Relaxed surfaces of HfZrC (Imma)

Miller indices refer to the conventional cell with roughly a = 6.6 Å, b = 6.6 Å, c = 9.3 Å. A slab's termination, or an adsorbate's site, needn't be the most stable one. Unless it was free, the lattice is the bulk crystal's, which may come from another functional.

A (110) slab (8 C, 8 Hf and 8 Zr atoms), relaxed in RPBE:
24
Lattice="6.6495 0 0 -0.0066 6.6495 0 0 0 22.1816" pbc="T T F"
C 1.691 1.677 7.505
C 4.982 1.677 7.53
Zr 0.015 0.099 7.666
Hf 3.329 0.162 7.708
Hf 0.013 3.214 7.7
Zr 3.327 3.216 7.691
C 6.649 0.008 9.93
Zr 1.608 1.655 9.892
Hf 5.076 1.654 9.875
C 6.645 3.314 9.943
Zr 5.055 4.99 9.949
Hf 1.543 4.992 9.952
Hf 6.632 3.43 12.229
C 1.659 4.979 12.239
Zr 6.631 6.567 12.233
Zr 3.319 3.369 12.29
C 4.965 4.979 12.252
Hf 3.318 6.55 12.306
Zr 1.76 1.648 14.49
Hf 4.815 1.649 14.474
Hf 1.759 4.961 14.482
Zr 4.874 4.963 14.516
C 3.298 3.286 14.677
C 3.295 6.644 14.652

A (110) slab with O added as an adsorbate (8 C, 8 Hf, 1 O and 8 Zr atoms), relaxed in RPBE with the first 12 atoms held:
25
Lattice="6.6495 0 0 -0.0066 6.6495 0 0 0 22.1816" pbc="T T F"
C 1.691 1.677 6.255
C 4.982 1.677 6.28
Zr 0.015 0.099 6.416
Hf 0.013 3.214 6.45
Zr 3.327 3.216 6.441
Hf 3.329 0.162 6.458
Zr 1.608 1.655 8.642
Hf 5.076 1.654 8.625
C 6.649 0.008 8.68
C 6.645 3.314 8.693
Hf 1.543 4.992 8.702
Zr 5.055 4.99 8.699
Hf 6.634 3.437 10.962
C 1.656 4.982 10.997
C 4.965 4.978 11.006
Hf 3.316 6.556 11.042
Zr 6.626 6.572 10.991
Zr 3.321 3.371 11.051
Zr 1.741 1.612 13.235
Hf 4.842 1.599 13.222
Hf 1.74 5 13.224
Zr 4.891 4.998 13.255
O 6.627 0.051 13.425
C 3.302 3.281 13.423
C 3.297 6.633 13.405

A (110) slab with O added as an adsorbate (8 C, 8 Hf, 1 O and 8 Zr atoms), relaxed in RPBE with the first 12 atoms held:
25
Lattice="6.6495 0 0 -0.0066 6.6495 0 0 0 22.1816" pbc="T T F"
C 1.691 1.677 6.255
C 4.982 1.677 6.28
Zr 0.015 0.099 6.416
Hf 0.013 3.214 6.45
Zr 3.327 3.216 6.441
Hf 3.329 0.162 6.458
Zr 1.608 1.655 8.642
Hf 5.076 1.654 8.625
C 6.649 0.008 8.68
C 6.645 3.314 8.693
Hf 1.543 4.992 8.702
Zr 5.055 4.99 8.699
Zr 3.32 3.363 11.027
Hf 6.629 3.424 10.985
C 1.653 4.975 11.001
C 4.969 4.979 11.009
Zr 6.633 6.562 10.962
Hf 3.32 6.545 11.069
Zr 1.747 1.685 13.232
Hf 4.846 1.699 13.218
Hf 1.746 4.928 13.225
Zr 4.891 4.938 13.256
C 3.308 0.004 13.398
C 3.304 3.3 13.43
O 6.634 3.269 13.394

A (001) slab (8 C, 8 Hf and 8 Zr atoms), relaxed in RPBE with the first 12 atoms held:
24
Lattice="6.6283 0 0 0 6.6641 0 0 0 22.1739" pbc="T T F"
C 0 3.35 6.246
C 0 6.647 6.246
Zr 1.565 1.666 6.375
Zr 5.063 1.666 6.375
Zr 1.538 4.998 6.426
Zr 5.09 4.998 6.426
Hf 0 0.094 8.566
C 1.657 1.666 8.643
C 4.971 1.666 8.643
Hf 0 3.238 8.566
Hf 3.314 0.094 8.72
Hf 3.314 3.238 8.72
Zr 1.737 1.666 10.97
Zr 4.891 1.666 10.97
C 3.314 3.34 10.984
Zr 1.713 4.998 11.014
Zr 4.916 4.998 11.014
C 3.314 6.656 10.984
Hf 3.314 3.446 13.217
Hf 0 3.482 13.225
Hf 0 6.514 13.225
Hf 3.314 6.55 13.217
C 1.643 4.998 13.422
C 4.985 4.998 13.422

A (001) slab with O added as an adsorbate (8 C, 8 Hf, 1 O and 8 Zr atoms), relaxed in RPBE with the first 12 atoms held:
25
Lattice="6.6283 0 0 0 6.6641 0 0 0 22.1739" pbc="T T F"
C 1.644 4.998 6.237
C 4.984 4.998 6.237
Hf 3.314 3.444 6.443
Hf 0 3.482 6.438
Hf 0 6.514 6.438
Hf 3.314 6.553 6.443
Zr 1.728 4.998 8.638
Zr 4.9 4.998 8.638
C 3.314 0 8.679
Zr 1.728 1.666 8.72
Zr 4.9 1.666 8.72
C 3.314 3.332 8.679
Hf 3.314 0.098 10.987
C 1.651 1.664 11.023
C 4.977 1.664 11.023
Hf 3.314 3.226 10.954
Hf 0 0.075 11.065
Hf 0 3.245 11.091
Zr 1.556 5.04 13.224
Zr 5.072 5.04 13.224
Zr 1.578 1.63 13.268
Zr 5.05 1.63 13.268
C 0 3.353 13.409
O 3.314 6.617 13.393
C 0 6.657 13.415

A (001) slab with O added as an adsorbate (8 C, 8 Hf, 1 O and 8 Zr atoms), relaxed in RPBE with the first 12 atoms held:
25
Lattice="6.6283 0 0 0 6.6641 0 0 0 22.1739" pbc="T T F"
C 0 3.35 6.246
C 0 6.647 6.246
Zr 1.565 1.666 6.375
Zr 5.063 1.666 6.375
Zr 1.538 4.998 6.426
Zr 5.09 4.998 6.426
Hf 0 0.094 8.566
C 1.657 1.666 8.643
C 4.971 1.666 8.643
Hf 0 3.238 8.566
Hf 3.314 0.094 8.72
Hf 3.314 3.238 8.72
Zr 1.729 1.665 10.972
Zr 4.886 1.665 10.952
C 3.314 3.336 10.995
Zr 1.709 4.998 11.004
Zr 4.916 4.998 11.027
C 3.314 6.659 10.994
Hf 3.29 3.433 13.214
Hf 0.049 3.457 13.235
Hf 0.05 6.538 13.235
Hf 3.291 6.561 13.214
O 1.583 1.665 13.418
C 1.661 4.997 13.43
C 4.996 4.997 13.42
